Relaxed structures: P6/mmm ThNi2(10-11) on R-3m B6O(01-12)

4 cells of ThNi2(10-11) on 3 of B6O(01-12), with [11-2-3] along [2-1-10]; the film is strained by +2.1% and −3.3% in the plane and +1.0% along its normal. The learned potential PET-MAD placed the film on the substrate, for up to three pairs of terminations. DFT then relaxed up to 6 Å on each side of the interface, with the rest of the substrate held and the rest of the film rigid, and the same atoms of each slab alone.

The interface (180 B, 40 Ni, 30 O and 20 Th atoms), relaxed in r2SCAN+rVV10:
270
Lattice="0 5.3727 0 -15.3913 0 0 0 0 43.2" pbc="T T F"
B -14.52 2.69 6.849
B -9.39 2.69 6.849
B -4.259 2.69 6.849
B -13.144 1.88 7.111
B -8.013 1.88 7.111
B -2.883 1.88 7.111
B -13.145 3.498 7.116
B -8.014 3.498 7.116
B -2.884 3.498 7.116
O -15.271 0.002 7.422
O -10.141 0.002 7.422
O -5.011 0.002 7.422
B -14.65 1.202 7.775
B -9.52 1.202 7.775
B -4.389 1.202 7.775
B -14.649 4.173 7.775
B -9.519 4.173 7.775
B -4.388 4.173 7.775
B -12.081 2.689 8.211
B -10.436 2.688 8.242
B -6.951 2.689 8.211
B -5.305 2.688 8.242
B -1.82 2.689 8.211
B -0.175 2.688 8.242
B -13.071 1.252 8.711
B -7.941 1.252 8.711
B -2.81 1.252 8.711
B -13.075 4.124 8.715
B -7.944 4.124 8.715
B -2.814 4.124 8.715
O -12.453 0 9.166
O -7.322 0 9.166
O -2.192 0 9.166
B -14.61 1.81 9.476
B -9.479 1.81 9.476
B -4.349 1.81 9.476
B -14.61 3.564 9.479
B -9.479 3.564 9.479
B -4.349 3.564 9.479
B -13.098 2.687 9.727
B -7.968 2.687 9.727
B -2.837 2.687 9.727
B -11.728 0 10.458
B -6.597 0 10.458
B -1.467 0 10.458
B -15.339 0.896 10.689
B -10.209 0.896 10.689
B -5.078 0.896 10.689
B -15.341 4.478 10.69
B -10.211 4.478 10.69
B -5.08 4.478 10.69
O -12.392 2.687 11.042
O -7.262 2.687 11.042
O -2.131 2.687 11.042
B -11.755 1.412 11.482
B -6.625 1.412 11.482
B -1.494 1.412 11.482
B -11.755 3.961 11.482
B -6.625 3.961 11.482
B -1.494 3.961 11.482
B -14.414 0 11.919
B -9.284 0 11.919
B -4.153 0 11.919
B -12.726 0 11.952
B -7.596 0 11.952
B -2.465 0 11.952
B -15.385 1.412 12.389
B -10.255 1.412 12.389
B -5.124 1.412 12.389
B -15.385 3.961 12.389
B -10.255 3.961 12.389
B -5.124 3.961 12.389
O -14.76 2.686 12.838
O -9.629 2.686 12.838
O -4.499 2.686 12.838
B -11.794 0.89 13.18
B -6.664 0.89 13.18
B -1.533 0.89 13.18
B -11.794 4.483 13.18
B -6.664 4.483 13.18
B -1.533 4.483 13.18
B -10.277 0 13.429
B -5.146 0 13.429
B -0.016 0 13.429
B -14.05 2.686 14.148
B -8.92 2.686 14.148
B -3.79 2.686 14.148
B -12.533 1.796 14.398
B -7.402 1.796 14.398
B -2.272 1.796 14.398
B -12.533 3.576 14.398
B -7.402 3.576 14.398
B -2.272 3.576 14.398
O -14.698 0 14.739
O -9.567 0 14.739
O -4.437 0 14.739
B -14.072 1.275 15.188
B -8.942 1.275 15.188
B -3.811 1.275 15.188
B -14.072 4.098 15.188
B -8.942 4.098 15.188
B -3.811 4.098 15.188
B -11.601 2.686 15.625
B -6.47 2.686 15.625
B -1.34 2.686 15.625
B -15.043 2.686 15.658
B -9.913 2.686 15.658
B -4.782 2.686 15.658
B -12.572 1.275 16.096
B -7.441 1.275 16.096
B -2.311 1.275 16.096
B -12.572 4.098 16.096
B -7.441 4.098 16.096
B -2.311 4.098 16.096
O -11.946 0 16.545
O -6.816 0 16.545
O -1.685 0 16.545
B -14.111 1.796 16.886
B -8.981 1.796 16.886
B -3.85 1.796 16.886
B -14.111 3.576 16.886
B -8.981 3.576 16.886
B -3.85 3.576 16.886
B -12.594 2.686 17.136
B -7.463 2.686 17.136
B -2.333 2.686 17.136
B -11.237 0 17.854
B -6.107 0 17.854
B -0.976 0 17.854
B -14.85 0.89 18.104
B -9.72 0.89 18.104
B -4.589 0.89 18.104
B -14.85 4.483 18.104
B -9.72 4.483 18.104
B -4.589 4.483 18.104
O -11.885 2.686 18.445
O -6.754 2.686 18.445
O -1.624 2.686 18.445
B -11.259 1.412 18.894
B -6.129 1.412 18.894
B -0.998 1.412 18.894
B -11.259 3.961 18.894
B -6.129 3.961 18.894
B -0.998 3.961 18.894
B -13.918 0 19.332
B -8.787 0 19.332
B -3.657 0 19.332
B -12.23 0 19.364
B -7.1 0 19.364
B -1.969 0 19.364
B -14.889 1.412 19.802
B -9.759 1.412 19.802
B -4.628 1.412 19.802
B -14.889 3.961 19.802
B -9.759 3.961 19.802
B -4.628 3.961 19.802
O -9.136 2.687 20.242
O -14.27 2.689 20.258
O -3.996 2.683 20.251
B -11.302 0.895 20.589
B -6.165 0.887 20.586
B -1.037 0.884 20.599
B -11.3 4.489 20.584
B -6.165 4.483 20.583
B -1.036 4.478 20.604
B -14.907 0.004 20.847
B -9.78 0.002 20.836
B -4.647 5.368 20.84
B -8.429 2.687 21.548
B -13.564 2.704 21.566
B -3.29 2.668 21.567
B -12.044 1.822 21.795
B -6.908 1.811 21.781
B -1.77 1.777 21.835
B -12.046 3.584 21.787
B -6.904 3.559 21.779
B -1.766 3.556 21.837
O -9.055 0.001 22.127
O -3.928 5.352 22.14
O -14.195 0.022 22.161
B -3.318 1.245 22.617
B -13.573 1.299 22.616
B -8.443 1.272 22.583
B -13.568 4.128 22.614
B -8.436 4.104 22.578
B -3.323 4.076 22.606
B -11.075 2.708 23.008
B -5.965 2.682 23.024
B -14.531 2.712 23.102
B -9.405 2.692 23.052
B -4.29 2.663 23.05
B -0.83 2.664 23.078
B -6.926 1.28 23.449
B -6.918 4.094 23.447
B -1.799 1.226 23.54
B -12.033 1.294 23.478
B -12.017 4.135 23.453
B -1.802 4.093 23.531
O -6.298 0.001 23.735
O -11.387 0.027 23.767
O -1.219 5.343 23.986
B -8.426 3.563 24.245
B -8.432 1.815 24.254
B -3.338 1.781 24.312
B -13.516 1.863 24.304
B -3.378 3.537 24.289
B -13.496 3.591 24.314
B -1.778 2.631 24.624
B -11.947 2.714 24.568
B -6.926 2.686 24.618
Ni -15.112 3.047 25.49
Th -10.445 0.046 25.874
Th -5.566 5.368 25.861
Ni -3.975 2.5 26.092
Ni -8.295 1.468 26.227
Ni -8.32 3.906 26.2
Ni -12.841 3.217 26.334
Th -2.182 4.869 26.257
Th -14.204 0.347 26.412
Ni -10.508 2.644 26.618
Ni -1.553 2.094 26.671
Ni -6.287 2.671 26.813
Ni -12.332 1.474 27.97
Ni -4.673 4.117 28.019
Ni -8.548 2.771 28.277
Ni -0.931 0.454 28.464
Th -15.112 2.958 28.666
Th -7.586 0.004 28.781
Th -3.711 1.495 28.786
Ni -10.18 1.221 28.882
Th -11.392 3.983 28.889
Ni -13.976 0.253 29.217
Ni -6.343 2.806 29.195
Ni -2.554 4.138 29.165
Ni -5.779 1.278 30.884
Ni -1.932 2.621 30.884
Ni -13.475 3.965 30.884
Ni -9.627 5.308 30.884
Th -12.378 1.243 31.313
Th -8.53 2.586 31.313
Th -4.682 3.929 31.313
Th -0.834 5.272 31.313
Ni -3.588 1.206 31.746
Ni -15.131 2.549 31.746
Ni -11.283 3.892 31.746
Ni -7.435 5.236 31.746
Ni -14.414 1.118 33.461
Ni -10.566 2.461 33.461
Ni -6.718 3.804 33.461
Ni -2.87 5.147 33.461
Th -5.642 1.108 33.821
Th -1.794 2.451 33.821
Th -13.338 3.794 33.821
Th -9.49 5.138 33.821
Ni -12.239 1.106 34.448
Ni -8.391 2.449 34.448
Ni -4.543 3.792 34.448
Ni -0.695 5.136 34.448
Ni -7.613 0.888 36.041
Ni -3.765 2.231 36.041
Ni -15.308 3.575 36.041
Ni -11.461 4.918 36.041
Th -14.212 0.776 36.418
Th -10.364 2.12 36.418
Th -6.516 3.463 36.418
Th -2.669 4.806 36.418
Ni -5.321 0.544 36.48
Ni -1.473 1.887 36.48
Ni -13.016 3.23 36.48
Ni -9.168 4.573 36.48

The strained slab of P6/mmm ThNi2(10-11) alone (40 Ni and 20 Th atoms), relaxed in r2SCAN+rVV10:
60
Lattice="0 5.3727 0 -15.3913 0 0 0 0 24" pbc="T T F"
Ni -7.869 0.607 6.843
Ni -4.021 1.952 6.845
Ni -0.174 3.296 6.845
Ni -11.718 4.637 6.844
Th -14.325 0.341 6.864
Th -10.477 1.683 6.866
Th -6.629 3.026 6.865
Th -2.781 4.37 6.864
Ni -5.555 0.208 7.25
Ni -1.707 1.552 7.249
Ni -13.252 2.893 7.249
Ni -9.404 4.237 7.25
Ni -12.426 1.309 8.831
Ni -8.577 2.654 8.832
Ni -4.729 3.995 8.83
Ni -0.882 5.338 8.83
Th -7.514 0.024 9.446
Th -3.666 1.366 9.447
Th -15.21 2.709 9.447
Th -11.362 4.053 9.447
Ni -14.124 0.017 9.872
Ni -10.275 1.36 9.872
Ni -6.427 2.703 9.872
Ni -2.579 4.046 9.872
Ni -5.699 1.268 11.586
Ni -1.851 2.611 11.586
Ni -13.395 3.954 11.586
Ni -9.547 5.297 11.586
Th -12.297 1.232 12.016
Th -8.45 2.575 12.016
Th -4.602 3.919 12.016
Th -0.754 5.262 12.016
Ni -3.507 1.195 12.448
Ni -15.051 2.538 12.448
Ni -11.203 3.882 12.448
Ni -7.355 5.225 12.448
Ni -14.333 1.107 14.164
Ni -10.486 2.45 14.164
Ni -6.638 3.793 14.164
Ni -2.79 5.137 14.164
Th -5.562 1.097 14.523
Th -1.714 2.441 14.523
Th -13.257 3.784 14.523
Th -9.41 5.127 14.523
Ni -12.158 1.095 15.151
Ni -8.31 2.438 15.151
Ni -4.463 3.782 15.151
Ni -0.615 5.125 15.151
Ni -7.532 0.877 16.744
Ni -3.685 2.221 16.744
Ni -15.228 3.564 16.744
Ni -11.38 4.907 16.744
Th -14.132 0.766 17.121
Th -10.284 2.109 17.121
Th -6.436 3.452 17.121
Th -2.588 4.795 17.121
Ni -5.24 0.533 17.183
Ni -1.392 1.876 17.183
Ni -12.936 3.219 17.183
Ni -9.088 4.562 17.183
